Relaxed structures: Pnma BaSi2O5(100) on P63/mmc Na3Sb(0001)

2 cells of BaSi2O5(100) on 3 of Na3Sb(0001), with [001] along [1-100]; the film is strained by +3.8% and +0.2% in the plane and −1.2% along its normal. The learned potential PET-MAD placed the film on the substrate, for up to three pairs of terminations. DFT then relaxed up to 6 Å on each side of the interface, with the rest of the substrate held and the rest of the film rigid, and the same atoms of each slab alone.

The interface (12 Ba, 45 Na, 60 O, 15 Sb and 24 Si atoms), relaxed in r2SCAN+rVV10:
156
Lattice="0 9.1766 0 -7.9472 -4.5883 0 0 0 56" pbc="T T F"
Na -7.939 -1.526 7.044
Na -2.641 -1.526 7.044
Na -5.29 3.063 7.044
Sb -5.296 -3.057 8.44
Sb -7.945 1.532 8.44
Sb -2.647 1.532 8.44
Na -7.943 -4.586 8.599
Na -5.294 0.002 8.599
Na -2.645 4.59 8.599
Na -5.298 3.057 10.107
Na 0 3.057 10.107
Na -2.649 7.646 10.107
Na -5.298 -3.059 11.628
Na -2.649 1.529 11.628
Na 0 6.118 11.628
Sb -2.649 -1.529 13.196
Na -5.298 0 13.196
Na 0 0 13.196
Sb -5.298 3.059 13.196
Sb 0 3.059 13.196
Na -2.649 4.588 13.196
Na -5.298 -3.059 14.763
Na -2.649 1.529 14.763
Na 0 6.118 14.763
Na -2.649 -1.529 16.342
Na -5.298 3.059 16.342
Na 0 3.059 16.342
Sb -5.298 -3.059 17.909
Na -5.298 0 17.909
Na 0 0 17.909
Sb -2.649 1.529 17.909
Na -2.649 4.588 17.909
Sb 0 6.118 17.909
Na -2.649 -1.529 19.477
Na -5.298 3.059 19.477
Na 0 3.059 19.477
Na -5.298 -3.059 21.055
Na -2.649 1.529 21.055
Na 0 6.118 21.055
Sb -2.649 -1.529 22.623
Na -5.298 0 22.623
Na 0 0 22.623
Sb -5.298 3.059 22.623
Sb 0 3.059 22.623
Na -2.649 4.588 22.623
Na -2.648 1.54 24.133
Na -0.007 6.126 24.134
Na -5.3 -3.053 24.172
Na -0.152 2.998 25.834
Na -2.5 7.592 25.831
Na -5.303 3.218 25.911
Na -5.304 0.093 26.235
Sb -7.899 1.54 27.216
Sb -2.706 1.54 27.214
Sb -5.304 -2.952 27.301
Na -0.005 0.021 27.386
Na -2.656 4.61 27.377
Na -6.901 -0.833 28.879
Na -3.697 -0.838 28.872
Na -5.305 3.738 29.497
Ba -1.534 1.867 30.509
Ba -1.133 6.453 30.51
O -7.736 -0.728 30.948
O -2.879 -0.729 30.947
O -7.37 3.82 30.872
O -3.246 3.819 30.872
O -5.308 0.03 31.85
O -5.308 5.006 32.128
Si -6.883 -0.237 32.189
Si -3.732 -0.238 32.187
Si -6.844 4.454 32.219
Si -3.772 4.453 32.219
O -7.791 -3.448 32.65
O -7.557 1.183 32.676
O -3.057 1.181 32.675
O -2.824 5.726 32.651
O -6.921 -1.164 33.538
O -3.694 -1.166 33.536
O -6.865 3.492 33.555
O -3.752 3.49 33.554
Si -7.755 -2.501 33.991
Si -7.636 2.126 34.012
Si -2.979 2.124 34.01
Si -2.86 6.674 33.99
O -1.387 2.497 34.237
O -1.282 7.084 34.238
O -7.102 -3.087 35.303
O -6.997 1.548 35.333
O -3.617 1.545 35.332
O -3.515 6.089 35.302
Ba -5.307 -0.534 35.841
Ba -5.307 4.054 35.841
Ba -1.339 1.367 37.034
Ba -1.339 5.956 37.034
O -7.524 -0.665 37.563
O -3.071 -0.681 37.566
O -7.524 3.923 37.563
O -3.071 3.907 37.566
O -5.306 -1.69 38.629
O -5.306 2.898 38.629
Si -6.883 -1.262 38.878
Si -3.729 -1.263 38.88
Si -6.883 3.327 38.878
Si -3.729 3.326 38.88
O -7.722 -2.59 39.345
O -7.722 1.998 39.345
O -2.893 1.994 39.345
O -2.893 6.582 39.345
O -6.867 -0.3 40.205
O -3.747 -0.297 40.207
O -6.867 4.288 40.205
O -3.747 4.291 40.207
Si -7.703 -3.556 40.672
Si -7.703 1.032 40.672
Si -2.909 1.033 40.674
Si -2.909 5.621 40.674
O -1.333 0.605 40.923
O -1.333 5.193 40.923
O -7.043 -2.975 41.986
O -7.043 1.613 41.986
O -3.552 1.631 41.987
O -3.552 6.219 41.987
Ba -5.314 -0.925 42.516
Ba -5.314 3.663 42.516
Ba -1.334 1.755 43.709
Ba -1.334 6.343 43.709
O -7.551 -0.782 44.242
O -3.095 -0.797 44.239
O -7.551 3.807 44.242
O -3.095 3.791 44.239
O -5.317 0.153 45.351
O -5.317 4.741 45.351
Si -6.916 -0.207 45.563
Si -3.719 -0.215 45.562
Si -6.916 4.381 45.563
Si -3.719 4.373 45.562
O -7.708 -3.441 46.022
O -7.708 1.147 46.022
O -2.921 1.136 46.022
O -2.921 5.724 46.022
O -3.668 -1.156 46.903
O -6.972 -1.144 46.906
O -6.972 3.444 46.906
O -3.668 3.433 46.903
Si -7.723 -2.535 47.399
Si -2.912 2.046 47.398
Si -7.723 2.054 47.399
Si -2.912 6.634 47.398
O -1.345 2.403 47.657
O -1.345 6.991 47.657
O -6.895 -3.061 48.633
O -6.895 1.527 48.633
O -3.738 1.518 48.634
O -3.738 6.106 48.634
Ba -5.32 -0.529 48.926
Ba -5.32 4.059 48.926

The strained slab of Pnma BaSi2O5(100) alone (12 Ba, 60 O and 24 Si atoms), relaxed in r2SCAN+rVV10:
96
Lattice="0 9.1766 0 -7.9472 -4.5883 0 0 0 32" pbc="T T F"
Ba -1.337 1.798 6.863
Ba -1.336 6.386 6.863
O -7.706 -0.732 7.149
O -2.917 -0.735 7.148
O -7.705 3.856 7.149
O -2.918 3.853 7.148
O -5.31 0.161 8.118
O -5.311 4.751 8.118
Si -6.877 -0.201 8.385
Si -3.744 -0.203 8.384
Si -6.877 4.388 8.385
Si -3.744 4.385 8.384
O -7.639 -3.403 8.876
O -7.638 1.185 8.877
O -2.981 1.182 8.876
O -2.981 5.77 8.876
O -6.891 -1.109 9.758
O -3.732 -1.112 9.757
O -6.891 3.479 9.759
O -3.732 3.476 9.757
Si -7.687 -2.463 10.218
Si -7.686 2.125 10.218
Si -2.935 2.123 10.217
Si -2.935 6.712 10.217
O -1.338 2.495 10.425
O -1.337 7.083 10.425
O -7.051 -3.036 11.543
O -3.57 1.549 11.541
O -7.051 1.553 11.543
O -3.57 6.137 11.541
Ba -5.311 -0.514 12.059
Ba -5.311 4.074 12.059
Ba -1.343 1.388 13.252
Ba -1.343 5.976 13.252
O -3.075 -0.661 13.784
O -7.528 -0.645 13.781
O -7.528 3.943 13.781
O -3.075 3.928 13.784
O -5.31 -1.67 14.848
O -5.31 2.918 14.848
Si -6.887 -1.241 15.096
Si -3.733 -1.242 15.099
Si -6.887 3.347 15.096
Si -3.733 3.346 15.099
O -7.726 -2.57 15.564
O -7.726 2.018 15.564
O -2.897 2.014 15.564
O -2.897 6.602 15.564
O -6.871 -0.28 16.424
O -3.751 -0.277 16.425
O -6.871 4.309 16.424
O -3.751 4.311 16.425
Si -7.707 -3.536 16.89
Si -7.707 1.052 16.89
Si -2.913 1.053 16.892
Si -2.913 5.642 16.892
O -1.337 0.625 17.142
O -1.337 5.213 17.142
O -7.047 -2.955 18.204
O -7.047 1.633 18.204
O -3.556 1.651 18.206
O -3.556 6.24 18.206
Ba -5.318 -0.905 18.734
Ba -5.318 3.683 18.734
Ba -1.338 1.775 19.927
Ba -1.338 6.364 19.927
O -7.555 -0.761 20.46
O -3.099 -0.777 20.457
O -7.555 3.827 20.46
O -3.099 3.811 20.457
O -5.321 0.173 21.569
O -5.321 4.761 21.569
Si -6.92 -0.187 21.782
Si -3.723 -0.195 21.781
Si -6.92 4.401 21.782
Si -3.723 4.393 21.781
O -7.712 -3.421 22.24
O -7.712 1.168 22.24
O -2.925 1.156 22.24
O -2.925 5.745 22.24
O -6.976 -1.124 23.124
O -3.672 -1.135 23.121
O -6.976 3.464 23.124
O -3.672 3.453 23.121
Si -7.727 -2.514 23.617
Si -7.727 2.074 23.617
Si -2.916 2.066 23.616
Si -2.916 6.654 23.616
O -1.349 2.424 23.876
O -1.349 7.012 23.876
O -6.899 -3.041 24.852
O -6.899 1.547 24.852
O -3.742 1.538 24.852
O -3.742 6.126 24.852
Ba -5.324 -0.509 25.145
Ba -5.324 4.08 25.145
